Relaxed structures from a DFT study of an O vacancy near the interface of amorphous Al2O3 on bixbyite In2O3(001)

They can include metastable forms and reference structures, such as a clean host or a free molecule. Learned potentials proposed many of the starting structures, and made any amorphous part.

A reaction's end (Al44H2In48O137), relaxed in r2SCAN:
231
Lattice="10.1571 0 0 0 10.1571 0 0 0 26.5713" pbc="T T T"
O 1.922 4.433 0.143
O 6.543 4.036 0.161
O 3.787 9.562 0.234
O 1.517 1.263 0.27
In 2.687 7.795 0.863
In 0.107 4.957 1.032
In 7.614 7.742 1.134
In 0.218 9.849 1.127
In 5.26 0.555 1.222
In 7.867 2.694 1.155
In 5.323 5.441 1.201
In 2.696 2.851 1.31
O 9.283 1.255 2.129
O 1.211 6.447 2.091
O 6.297 9.095 2.105
O 4.207 4.072 2.264
O 4.008 6.829 2.274
O 1.736 9.145 2.418
O 8.756 4.153 2.482
O 6.781 6.336 2.506
O 9.071 8.661 2.471
O 3.672 1.343 2.553
O 6.479 1.731 2.62
O 1.357 3.708 2.708
In 7.807 0.133 3.33
In 2.672 5.297 3.318
In 0.492 7.753 3.635
In 5.514 7.761 3.648
In 9.973 2.7 3.692
In 4.919 2.683 3.772
In 2.664 0.157 3.99
In 7.788 5.234 4.048
O 1.348 1.716 4.824
O 6.446 3.685 4.83
O 9.11 6.817 4.796
O 4.005 8.723 4.753
O 6.784 9.191 4.844
O 8.735 1.279 4.88
O 3.655 4.156 4.916
O 1.731 6.376 4.878
O 6.317 6.446 5.227
O 1.248 9.12 5.208
O 4.093 1.34 5.285
O 9.202 4.045 5.269
In 0.152 0.505 6.221
In 2.683 2.717 6.226
In 7.777 2.705 6.238
In 5.221 4.909 6.243
In 0.156 5.596 6.224
In 2.67 7.793 6.221
In 7.756 7.785 6.204
In 5.228 9.97 6.206
O 6.336 1.367 7.183
O 1.267 4.059 7.211
O 4.099 6.45 7.201
O 9.182 9.126 7.176
O 3.644 9.216 7.546
O 1.718 1.29 7.582
O 9.117 1.736 7.65
O 6.798 4.135 7.565
O 8.73 6.37 7.555
O 1.338 6.826 7.649
O 6.412 8.754 7.62
O 4.024 3.671 7.68
In 7.755 0.171 8.404
In 2.685 5.252 8.439
In 0.502 2.711 8.768
In 5.573 2.712 8.78
In 4.867 7.801 8.755
In 9.949 7.794 8.763
In 2.68 0.176 9.107
In 7.772 5.257 9.098
O 6.42 6.836 9.844
O 6.797 1.291 9.942
O 4.017 1.743 9.936
O 9.122 3.676 9.876
O 1.332 8.766 9.888
O 8.724 9.221 9.941
O 1.718 4.136 9.993
O 3.639 6.389 9.971
O 6.373 4.074 10.314
O 9.199 6.443 10.337
O 4.091 9.161 10.318
O 1.254 1.373 10.361
In 5.199 0.54 11.325
In 7.796 2.722 11.282
In 0.147 4.889 11.313
In 5.257 5.619 11.29
In 2.686 7.829 11.302
In 7.732 7.799 11.289
In 0.123 10.003 11.308
In 2.681 2.69 11.354
O 4.141 4.047 12.183
O 6.286 9.142 12.233
O 1.246 6.436 12.344
O 9.188 1.381 12.383
O 6.428 1.826 12.625
O 6.811 6.371 12.622
O 8.767 4.127 12.659
O 4.033 6.886 12.693
O 9.101 8.772 12.652
O 1.689 9.201 12.66
O 1.374 3.66 12.775
O 3.626 1.321 12.854
In 7.677 0.145 13.428
In 2.745 5.281 13.403
In 4.939 2.76 13.844
In 0.41 7.744 13.804
In 9.999 2.74 13.937
In 5.517 7.751 13.939
In 7.888 5.315 14.177
In 2.556 0.083 14.283
O 3.905 4.314 14.842
O 8.941 6.982 14.898
O 6.983 8.968 14.874
O 4.16 9.064 15.007
O 1.073 1.436 15.109
O 6.738 3.577 15.078
O 8.689 1.127 15.204
O 5.813 1.266 15.178
O 2.12 6.288 15.245
O 6.126 6.158 15.277
O 9.372 4.169 15.377
O 1.113 8.925 15.431
Al 7.266 2.008 15.793
Al 8.002 8.082 15.934
Al 4.779 0.184 16.066
Al 10.144 0.183 16.104
Al 6.002 4.718 16.243
O 3.348 1.191 16.296
Al 3.105 4.954 16.309
O 1.651 3.899 16.46
Al 1.729 7.332 16.661
Al 1.917 2.106 16.771
Al 0.091 4.777 16.768
O 9.133 9.06 16.916
O 4.644 4.061 17.177
O 0.191 6.506 17.253
O 7.053 7.623 17.341
O 7.469 4.86 17.37
O 5.654 9.975 17.518
O 0.614 1.089 17.554
O 7.339 2.076 17.559
O 3.06 6.237 17.585
O 1.44 8.562 17.971
Al 9.847 8.101 18.329
Al 8.014 3.489 18.428
O 9.792 3.951 18.381
Al 7.461 6.294 18.372
O 2.426 2.774 18.525
Al 5.875 8.419 18.462
Al 4.152 3.187 18.626
Al 6.531 0.852 18.72
O 4.194 8.209 18.928
O 5.936 6.46 19.199
Al 0.736 0.666 19.289
Al 3.832 6.402 19.295
Al 2.582 8.724 19.279
O 5.018 1.79 19.411
O 8.768 6.933 19.417
Al 1.088 3.526 19.468
O 6.834 9.4 19.566
O 9.732 9.477 19.627
O 6.897 3.897 19.711
O 4.188 4.555 19.732
O 2.428 0.235 19.775
O 2.176 7.199 20.048
O 7.706 1.429 20.052
O 0.259 2.13 20.208
O 1.8 4.638 20.639
Al 5.882 5.27 20.608
Al 8.22 9.833 20.662
Al 3.917 0.915 20.834
Al 6.478 2.537 20.928
O 4.42 6.382 21.165
Al 8.488 6.79 21.225
Al 1.512 6.243 21.34
O 3.092 2.372 21.489
Al 3.616 4.135 21.508
Al 9.292 2.239 21.637
O 7.244 5.693 21.691
O 5.552 1.176 21.767
O 5.435 3.91 21.794
O 7.863 8.374 21.787
O 3.702 9.453 21.819
O 9.983 6.107 21.918
O 9.132 0.509 22.06
O 7.783 2.973 22.09
Al 3.977 7.7 22.25
O 0.231 3.302 22.609
O 2.368 7.029 22.674
O 1.505 0.817 22.82
Al 1.913 2.663 22.899
Al 6.914 4.223 23.078
O 2.846 4.283 23.115
Al 9.967 4.913 23.331
Al 6.942 8.299 23.348
Al 0.025 0.03 23.396
Al 2.889 10.017 23.36
Al 5.71 1.144 23.514
O 5.247 7.709 23.516
O 0.253 8.506 23.897
O 6.914 10.009 24.006
O 8.441 4.696 24.106
H 2.969 8.62 24.054
O 4.119 0.795 24.191
O 6.142 2.712 24.168
O 6.139 5.376 24.188
Al 1.775 7.412 24.376
O 8.015 7.407 24.405
O 0.954 5.7 24.465
O 1.77 2.791 24.704
O 9.527 0.988 24.81
H 1.99 0.051 24.914
Al 4.873 6.382 24.914
Al 2.434 4.572 24.986
Al 7.545 5.823 25.228
Al 7.93 0.348 25.396
O 3.203 6.88 25.399
Al 9.501 7.82 25.396
O 4.202 4.645 25.525
Al 5.346 3.294 25.622
Al 0.448 2.184 25.688
Al 3.147 0.738 25.813
O 0.953 8.084 26.225
O 6.098 6.768 26.277
O 8.648 9.155 26.324
O 6.932 1.178 26.519
O 4.223 2.092 26.465
O 9.524 3.236 26.524
O 8.853 6.36 26.503

A reaction's end (Al44H2In48O137), relaxed in r2SCAN:
231
Lattice="10.1571 0 0 0 10.1571 0 0 0 26.5713" pbc="T T T"
O 1.537 1.137 0.015
O 6.52 4.035 0.14
O 1.922 4.478 0.138
O 3.745 9.579 0.315
In 2.661 7.781 0.901
In 0.098 4.963 1.04
In 7.863 2.701 1.143
In 7.601 7.747 1.138
In 0.199 9.84 1.099
In 5.335 5.441 1.239
In 5.27 0.586 1.254
In 2.691 2.867 1.263
O 9.299 1.258 2.105
O 1.2 6.458 2.096
O 6.289 9.104 2.11
O 4.194 4.066 2.248
O 4.004 6.826 2.295
O 1.713 9.163 2.408
O 3.643 1.371 2.528
O 8.744 4.158 2.472
O 6.784 6.348 2.518
O 9.061 8.663 2.459
O 6.483 1.748 2.628
O 1.349 3.7 2.671
In 7.812 0.135 3.331
In 2.661 5.295 3.323
In 0.478 7.766 3.644
In 9.969 2.704 3.686
In 5.507 7.773 3.663
In 4.907 2.698 3.775
In 2.653 0.17 3.982
In 7.787 5.242 4.055
O 1.344 1.73 4.82
O 6.438 3.696 4.828
O 9.101 6.827 4.799
O 3.993 8.741 4.752
O 6.78 9.203 4.846
O 8.734 1.288 4.869
O 3.647 4.165 4.911
O 1.72 6.383 4.877
O 6.313 6.456 5.233
O 1.241 9.132 5.203
O 4.086 1.35 5.271
O 9.201 4.051 5.261
In 0.147 0.515 6.22
In 2.678 2.725 6.227
In 7.771 2.713 6.234
In 5.216 4.921 6.245
In 0.15 5.604 6.227
In 2.663 7.803 6.22
In 7.75 7.795 6.209
In 5.221 9.983 6.206
O 6.329 1.379 7.181
O 1.262 4.068 7.211
O 4.092 6.461 7.2
O 9.179 9.136 7.177
O 3.638 9.227 7.545
O 1.712 1.298 7.58
O 9.111 1.746 7.645
O 6.795 4.144 7.564
O 8.726 6.378 7.556
O 1.334 6.836 7.65
O 6.406 8.766 7.623
O 4.019 3.68 7.677
In 7.75 0.181 8.402
In 2.68 5.261 8.439
In 0.497 2.719 8.766
In 5.569 2.722 8.779
In 4.862 7.811 8.753
In 9.945 7.803 8.763
In 2.675 0.184 9.106
In 7.769 5.264 9.096
O 6.416 6.844 9.842
O 6.793 1.299 9.942
O 4.014 1.752 9.936
O 9.119 3.684 9.877
O 1.327 8.775 9.89
O 8.719 9.231 9.942
O 1.714 4.145 9.994
O 3.635 6.397 9.972
O 6.37 4.082 10.314
O 9.195 6.452 10.339
O 4.087 9.168 10.319
O 1.25 1.382 10.361
In 5.197 0.547 11.32
In 7.793 2.729 11.28
In 0.144 4.898 11.31
In 5.253 5.627 11.286
In 2.681 7.836 11.3
In 7.727 7.807 11.285
In 0.117 10.012 11.305
In 2.677 2.699 11.351
O 4.139 4.054 12.181
O 6.281 9.149 12.235
O 1.242 6.444 12.347
O 9.186 1.389 12.385
O 6.427 1.831 12.626
O 6.807 6.379 12.621
O 8.767 4.133 12.658
O 4.029 6.896 12.693
O 9.094 8.781 12.652
O 1.681 9.208 12.662
O 1.374 3.668 12.778
O 3.623 1.328 12.856
In 7.674 0.151 13.425
In 2.744 5.289 13.398
In 4.938 2.768 13.838
In 0.404 7.753 13.799
In 9.997 2.747 13.932
In 5.514 7.761 13.934
In 7.887 5.323 14.17
In 2.555 0.088 14.277
O 3.913 4.329 14.839
O 8.939 6.988 14.899
O 6.977 8.979 14.877
O 4.154 9.073 15.012
O 1.073 1.437 15.107
O 6.739 3.583 15.073
O 8.687 1.131 15.205
O 5.807 1.277 15.183
O 2.125 6.292 15.248
O 6.128 6.171 15.277
O 9.369 4.173 15.377
O 1.114 8.924 15.437
Al 7.265 2.014 15.79
Al 7.995 8.087 15.931
Al 4.772 0.193 16.067
Al 10.139 0.187 16.099
Al 5.993 4.725 16.229
O 3.348 1.204 16.312
Al 3.102 4.963 16.302
O 1.651 3.905 16.456
Al 1.727 7.347 16.652
Al 1.909 2.112 16.765
Al 0.093 4.788 16.759
O 9.132 9.061 16.913
O 4.641 4.064 17.166
O 0.191 6.516 17.248
O 7.046 7.631 17.342
O 7.457 4.868 17.368
O 0.609 1.092 17.549
O 5.642 9.977 17.522
O 7.339 2.077 17.559
O 3.051 6.238 17.59
O 1.447 8.558 17.983
Al 9.849 8.103 18.323
Al 8.014 3.498 18.413
O 9.789 3.965 18.374
Al 7.459 6.302 18.368
O 2.415 2.779 18.526
Al 5.869 8.422 18.461
Al 4.144 3.179 18.602
Al 6.528 0.853 18.717
O 4.193 8.202 18.946
O 5.94 6.463 19.21
Al 0.73 0.68 19.281
Al 3.817 6.389 19.287
Al 2.58 8.728 19.295
O 5.009 1.793 19.408
O 8.772 6.934 19.412
Al 1.085 3.553 19.466
O 6.831 9.4 19.564
O 9.732 9.484 19.612
O 6.905 3.888 19.709
O 4.193 4.545 19.706
O 2.417 0.242 19.793
O 7.695 1.424 20.06
O 2.19 7.221 20.099
O 0.256 2.148 20.198
O 1.807 4.679 20.624
Al 5.894 5.249 20.588
Al 8.227 9.833 20.648
Al 3.902 0.935 20.826
Al 6.464 2.531 20.927
O 4.397 6.326 21.167
Al 8.503 6.788 21.218
Al 1.553 6.27 21.415
O 3.067 2.384 21.493
Al 3.609 4.158 21.479
Al 9.277 2.254 21.618
O 7.253 5.687 21.679
O 5.512 1.183 21.767
O 5.427 3.906 21.779
O 7.877 8.374 21.774
O 3.717 9.434 21.803
O 10.003 6.135 21.937
O 9.167 0.516 22.021
O 7.762 2.957 22.1
Al 4.027 7.683 22.201
O 0.211 3.33 22.581
O 2.4 7.177 22.742
Al 1.895 2.701 22.887
O 1.519 0.84 22.979
Al 6.907 4.23 23.065
O 2.802 4.353 23.064
Al 9.968 4.941 23.346
Al 6.952 8.318 23.326
Al 2.869 9.896 23.329
Al 10.151 0.031 23.391
Al 5.672 1.146 23.509
O 5.255 7.73 23.485
O 0.156 8.515 23.9
O 6.933 10.05 23.936
O 8.435 4.699 24.109
O 4.055 0.744 24.193
O 6.085 2.716 24.154
O 6.119 5.371 24.173
O 7.963 7.401 24.415
O 0.961 5.769 24.463
Al 1.772 7.568 24.454
O 1.713 2.89 24.673
O 9.479 1.014 24.77
Al 4.864 6.393 24.912
Al 2.385 4.614 24.961
Al 7.515 5.806 25.241
Al 7.905 0.361 25.379
O 3.253 7.052 25.397
Al 9.458 7.807 25.39
O 4.148 4.691 25.474
Al 0.413 2.193 25.616
Al 5.306 3.343 25.592
H 6.052 8.98 25.746
Al 3.193 0.696 25.821
H 5.336 9.036 25.932
O 0.933 8.091 26.211
O 6.1 6.699 26.288
O 8.625 9.163 26.306
O 4.211 2.102 26.427
O 6.927 1.196 26.515
O 9.545 3.224 26.534
O 8.84 6.358 26.5

A reaction's end (Al44H2In48O137), relaxed in r2SCAN:
231
Lattice="10.1571 0 0 0 10.1571 0 0 0 26.5713" pbc="T T T"
O 6.575 4.205 0.036
O 1.942 4.491 0.213
O 3.88 9.691 0.218
In 2.729 7.869 0.989
In 7.887 2.781 1.122
In 0.118 5.014 1.161
In 7.641 7.823 1.197
In 0.206 9.935 1.156
In 5.349 0.637 1.268
In 2.741 2.901 1.337
In 5.41 5.549 1.31
O 9.323 1.35 2.097
O 1.261 6.522 2.131
O 6.322 9.162 2.142
O 4.253 4.132 2.235
O 4.058 6.897 2.35
O 1.773 9.254 2.374
O 3.705 1.408 2.506
O 8.749 4.205 2.48
O 9.107 8.741 2.489
O 6.534 1.831 2.612
O 6.85 6.416 2.552
O 1.377 3.765 2.7
In 7.838 0.205 3.375
In 2.715 5.355 3.378
In 10.003 2.75 3.725
In 0.507 7.815 3.685
In 5.549 7.833 3.73
In 4.963 2.752 3.796
In 2.705 0.222 4.011
In 7.822 5.284 4.104
O 1.388 1.769 4.825
O 9.132 6.869 4.819
O 4.015 8.792 4.783
O 8.777 1.335 4.89
O 6.483 3.738 4.853
O 3.692 4.199 4.918
O 1.748 6.426 4.909
O 6.814 9.255 4.877
O 1.275 9.175 5.199
O 4.131 1.399 5.267
O 9.24 4.088 5.279
O 6.345 6.496 5.26
In 0.184 0.543 6.241
In 2.712 2.759 6.247
In 7.784 7.832 6.242
In 5.246 10.027 6.241
In 7.806 2.75 6.268
In 5.249 4.96 6.276
In 0.183 5.637 6.258
In 2.691 7.843 6.253
O 6.359 1.414 7.2
O 1.291 4.093 7.234
O 4.117 6.493 7.224
O 9.221 9.161 7.202
O 1.746 1.323 7.595
O 6.818 4.171 7.585
O 8.755 6.401 7.576
O 6.435 8.798 7.648
O 3.668 9.262 7.573
O 9.141 1.767 7.662
O 4.044 3.71 7.694
O 1.368 6.865 7.68
In 7.785 0.202 8.415
In 2.703 5.282 8.459
In 0.526 2.737 8.78
In 5.584 2.737 8.788
In 4.891 7.832 8.771
In 9.972 7.821 8.783
In 2.691 0.201 9.129
In 7.796 5.279 9.11
O 9.142 3.7 9.878
O 6.437 6.849 9.85
O 1.347 8.786 9.927
O 6.812 1.302 9.951
O 4.034 1.767 9.96
O 1.744 4.157 10.03
O 3.658 6.402 9.999
O 8.738 9.245 9.968
O 6.381 4.082 10.332
O 4.096 9.17 10.347
O 1.263 1.393 10.389
O 9.224 6.469 10.36
In 5.225 0.54 11.309
In 7.816 2.726 11.264
In 0.172 4.914 11.317
In 5.265 5.624 11.282
In 2.689 7.831 11.317
In 7.749 7.809 11.283
In 0.133 10.01 11.32
In 2.693 2.703 11.368
O 4.157 4.057 12.245
O 6.294 9.137 12.245
O 9.199 1.378 12.399
O 1.259 6.438 12.396
O 6.457 1.812 12.622
O 8.79 4.125 12.624
O 6.818 6.374 12.609
O 4.032 6.889 12.711
O 9.103 8.78 12.686
O 1.672 9.186 12.71
O 1.431 3.67 12.839
O 3.634 1.317 12.87
In 7.685 0.136 13.428
In 2.779 5.299 13.442
In 4.96 2.746 13.803
In 0.401 7.742 13.832
In 10.014 2.722 13.891
In 5.533 7.766 13.902
In 7.896 5.312 14.13
In 2.574 0.063 14.277
O 4.103 4.458 14.929
O 8.927 6.975 14.905
O 6.954 8.998 14.908
O 6.724 3.566 15.028
O 4.153 9.02 15.013
O 1.038 1.366 15.091
O 8.67 1.096 15.241
O 5.797 1.258 15.163
O 9.368 4.17 15.276
O 2.099 6.214 15.316
O 6.206 6.233 15.271
O 1.147 8.846 15.548
Al 7.245 2.002 15.761
Al 7.928 8.025 15.927
Al 4.782 0.155 16.027
Al 10.099 0.114 16.091
Al 5.81 4.718 16.055
O 3.35 1.171 16.221
Al 3.073 4.936 16.345
O 1.641 3.842 16.447
Al 1.892 2.014 16.699
Al 0.063 4.761 16.659
Al 1.708 7.312 16.712
O 9.103 8.98 16.925
O 4.603 4.041 17.218
O 0.149 6.46 17.235
O 7.313 4.863 17.294
O 6.962 7.65 17.377
O 0.626 0.965 17.525
O 7.231 2.042 17.54
O 3.089 6.225 17.622
O 5.548 9.988 17.556
O 9.622 3.762 18.092
O 1.435 8.353 18.226
Al 7.873 3.507 18.292
Al 7.392 6.266 18.312
Al 9.796 8.018 18.335
O 2.381 2.614 18.454
Al 5.808 8.466 18.464
Al 4.059 3.124 18.588
Al 6.496 0.853 18.718
O 4.175 8.111 19.039
Al 0.906 3.422 19.124
Al 0.728 0.567 19.248
Al 4.013 6.266 19.209
O 5.906 6.344 19.221
O 4.987 1.793 19.426
O 8.694 6.879 19.404
Al 2.579 8.632 19.53
O 6.773 9.411 19.587
O 9.675 9.423 19.616
O 6.911 3.878 19.722
O 4.04 4.468 19.726
O 2.395 0.202 19.844
O 1.274 4.918 19.787
O 7.702 1.413 20.077
O 0.238 2.074 20.093
Al 8.2 9.793 20.649
Al 6.022 5.255 20.672
O 2.354 7.338 20.729
Al 3.96 0.965 20.785
Al 6.488 2.527 20.948
Al 1.455 5.868 21.164
O 4.507 6.221 21.236
Al 8.546 6.786 21.227
Al 9.208 2.208 21.453
Al 3.778 4.194 21.481
O 3.134 2.433 21.575
O 3.892 9.486 21.637
O 5.541 1.221 21.788
O 5.492 3.906 21.815
O 7.343 5.663 21.755
O 7.867 8.352 21.788
O 9.163 0.498 21.993
O 10.036 6.134 21.951
O 7.778 2.941 22.102
Al 3.925 7.671 22.071
O 2.361 4.782 22.314
O 0.141 3.306 22.415
Al 1.771 2.685 22.713
O 1.543 0.789 23.008
Al 7.013 4.208 23.116
Al 2.941 9.856 23.093
Al 10.009 4.914 23.304
O 2.614 8.128 23.253
Al 10.111 0.052 23.384
O 5.235 7.672 23.424
Al 6.932 8.27 23.351
Al 5.674 1.117 23.528
O 0.147 8.585 24.005
O 6.893 10 24.007
O 4.02 0.647 24.147
O 6.122 2.689 24.136
O 8.513 4.683 24.147
O 6.161 5.297 24.253
O 1.026 5.808 24.406
O 7.958 7.362 24.435
O 1.666 3.119 24.461
Al 1.691 7.505 24.648
O 9.494 1.089 24.746
Al 4.858 6.465 24.862
O 4.025 4.719 25.011
Al 2.288 4.715 25.122
H 1.913 9.687 25.106
H 2.583 9.356 25.226
Al 7.524 5.761 25.346
Al 7.923 0.407 25.386
Al 5.337 3.557 25.438
Al 9.395 7.846 25.44
O 3.231 7.047 25.537
Al 0.452 2.305 25.553
Al 3.355 0.9 25.83
O 4.284 2.32 26.344
O 6.033 6.8 26.265
O 0.899 8.015 26.26
O 8.625 9.221 26.323
O 1.659 1.302 26.448
O 6.958 1.258 26.509
O 9.6 3.308 26.52
O 8.828 6.391 26.551
